Relaxed structures: I41/amd Sn(110) on Cmc21 MoP2(111)

8 cells of Sn(110) on 3 of MoP2(111), with [1-15] along [3-1-2]; the film is strained by −1.2% and −2.0% in the plane and +1.4% along its normal. The learned potential PET-MAD placed the film on the substrate, for up to three pairs of terminations. DFT then relaxed up to 6 Å on each side of the interface, with the rest of the substrate held and the rest of the film rigid, and the same atoms of each slab alone.

The interface (Mo30P60Sn48), relaxed in r2SCAN+rVV10:
138
Lattice="6.6669 5.8416 0 -10.7629 5.8416 0 0 0 38.4" pbc="T T F"
P -7.749 6.867 7.076
P -1.939 6.867 7.076
P 3.871 6.867 7.076
Mo -2.682 3.263 7.633
Mo 3.128 3.263 7.633
Mo -1.825 9.105 7.633
P -6.39 4.483 7.913
P -0.58 4.483 7.913
P -5.533 10.325 7.913
P -9.269 5.564 7.972
P -3.459 5.564 7.972
P 2.351 5.564 7.972
Mo -0.713 0.909 8.317
Mo -5.666 6.75 8.317
Mo 0.144 6.75 8.317
P -4.972 2.858 8.355
P 0.838 2.858 8.355
P -4.115 8.7 8.355
P -2.058 2.503 9.695
P -7.011 8.344 9.695
P -1.201 8.344 9.695
Mo -7.683 4.959 10.023
Mo -1.873 4.959 10.023
Mo 3.937 4.959 10.023
P -5.488 5.981 10.553
P 0.322 5.981 10.553
P 6.132 5.981 10.553
Mo 0.143 2.531 10.826
P -8.433 7.173 10.811
P -2.623 7.173 10.811
P 3.187 7.173 10.811
Mo -4.81 8.372 10.826
Mo 1 8.372 10.826
P -4.078 4.42 11.03
P 1.732 4.42 11.03
P -3.221 10.261 11.03
P -6.984 4.088 12.224
P -1.174 4.088 12.224
P 4.636 4.088 12.224
Mo -6.815 6.542 12.595
Mo -1.005 6.542 12.595
Mo 4.805 6.542 12.595
P 0.317 1.738 13.162
P -4.636 7.58 13.162
P 1.174 7.58 13.162
P -2.587 2.952 13.383
P 3.223 2.952 13.383
Mo -4.805 4.115 13.407
Mo 1.005 4.115 13.407
P -1.73 8.794 13.383
Mo -3.948 9.957 13.407
P -9.033 6.029 13.639
P -3.223 6.029 13.639
P 2.587 6.029 13.639
P -6.135 5.674 14.818
P -0.32 5.671 14.815
P 5.488 5.677 14.807
Mo -1.008 2.273 15.188
Mo -5.955 8.11 15.19
Mo -0.14 8.112 15.196
P -4.642 3.32 15.748
P -3.79 9.171 15.746
P 1.166 3.305 15.751
P -7.537 4.526 15.996
P -1.737 4.52 15.967
P 4.086 4.519 15.97
Mo -9.773 5.689 15.989
Mo -3.965 5.684 15.994
Mo 1.848 5.677 16.013
P -3.234 1.755 16.237
P -8.163 7.595 16.212
P -2.374 7.611 16.212
P -0.284 1.441 17.463
P -5.237 7.302 17.473
P 0.553 7.293 17.478
Mo -0.169 3.859 17.747
Mo -5.951 3.867 17.784
Mo -5.112 9.705 17.753
P -3.721 4.904 18.317
P 2.045 4.87 18.337
P -2.958 10.76 18.345
P 4.86 6.064 18.424
P -0.965 6.102 18.519
Mo -8.885 7.221 18.498
Mo -3.043 7.249 18.496
P -6.698 6.115 18.581
Mo 2.738 7.217 18.551
P -1.495 9.204 18.741
P -2.365 3.304 18.774
P 3.471 3.292 18.82
Sn 0.211 2.753 20.404
Sn -4.882 6.12 20.548
Sn -5.205 3.07 20.553
Sn 0.651 5.889 20.574
Sn -3.174 8.937 20.834
Sn 4.58 6.757 20.918
Sn -8.761 6.07 21.061
Sn 3.779 3.887 21.312
Sn -0.853 8.08 22.596
Sn -2.328 5.357 22.946
Sn -3.479 2.501 23.017
Sn -5.445 7.963 23.026
Sn -4.319 11.072 23.027
Sn -6.755 5.12 23.067
Sn 0.948 2.432 23.264
Sn 2.072 5.408 23.255
Sn -0.242 4.904 25.033
Sn -3.174 7.92 24.986
Sn -1.345 1.956 25.052
Sn -8.843 4.975 25.149
Sn -4.453 4.975 25.082
Sn -7.597 7.914 25.115
Sn 0.972 7.853 25.06
Sn 4.259 4.955 25.164
Sn 0.385 0.653 27.183
Sn -2.818 3.573 27.183
Sn 1.539 3.573 27.183
Sn -6.021 6.494 27.183
Sn -1.663 6.494 27.183
Sn 2.694 6.494 27.183
Sn -4.866 9.415 27.183
Sn -0.509 9.415 27.183
Sn -4.999 3.56 29.331
Sn -0.642 3.56 29.331
Sn 3.716 3.56 29.331
Sn -8.202 6.481 29.331
Sn -3.845 6.481 29.331
Sn 0.513 6.481 29.331
Sn 4.87 6.481 29.331
Sn -2.69 9.401 29.331
Sn -3.384 2.115 31.364
Sn 0.973 2.115 31.364
Sn -6.587 5.036 31.364
Sn -2.23 5.036 31.364
Sn 2.128 5.036 31.364
Sn -5.432 7.957 31.364
Sn -1.075 7.957 31.364
Sn -4.277 10.877 31.364

The strained slab of I41/amd Sn(110) alone (Sn48), relaxed in r2SCAN+rVV10:
48
Lattice="6.6669 5.8416 0 -10.7629 5.8416 0 0 0 24" pbc="T T F"
Sn -1.009 1.235 6.758
Sn -4.213 4.156 6.758
Sn 0.145 4.156 6.758
Sn 4.503 4.156 6.758
Sn -7.416 7.077 6.758
Sn -3.058 7.076 6.758
Sn 1.3 7.076 6.758
Sn -1.903 9.997 6.758
Sn -3.047 2.078 8.72
Sn 1.31 2.078 8.721
Sn -6.25 4.999 8.721
Sn -1.892 4.999 8.72
Sn 2.466 4.999 8.72
Sn -5.095 7.919 8.72
Sn -0.738 7.92 8.72
Sn -3.94 10.84 8.72
Sn -0.809 2.437 10.907
Sn -8.369 5.358 10.907
Sn -4.012 5.358 10.907
Sn 0.346 5.358 10.907
Sn 4.703 5.358 10.907
Sn -7.214 8.279 10.907
Sn -2.857 8.279 10.907
Sn 1.5 8.279 10.907
Sn 0.618 0.737 13.021
Sn -2.584 3.658 13.021
Sn 1.773 3.658 13.021
Sn -5.787 6.579 13.021
Sn -1.43 6.579 13.021
Sn 2.928 6.579 13.021
Sn -4.632 9.5 13.021
Sn -0.275 9.5 13.021
Sn -4.765 3.644 15.168
Sn -0.408 3.644 15.168
Sn 3.949 3.644 15.168
Sn -7.968 6.565 15.168
Sn -3.611 6.565 15.168
Sn 0.747 6.565 15.168
Sn 5.104 6.565 15.168
Sn -2.456 9.486 15.168
Sn -3.151 2.2 17.201
Sn 1.207 2.2 17.201
Sn -6.353 5.121 17.201
Sn -1.996 5.121 17.201
Sn 2.362 5.121 17.201
Sn -5.199 8.041 17.201
Sn -0.841 8.041 17.201
Sn -4.044 10.962 17.201
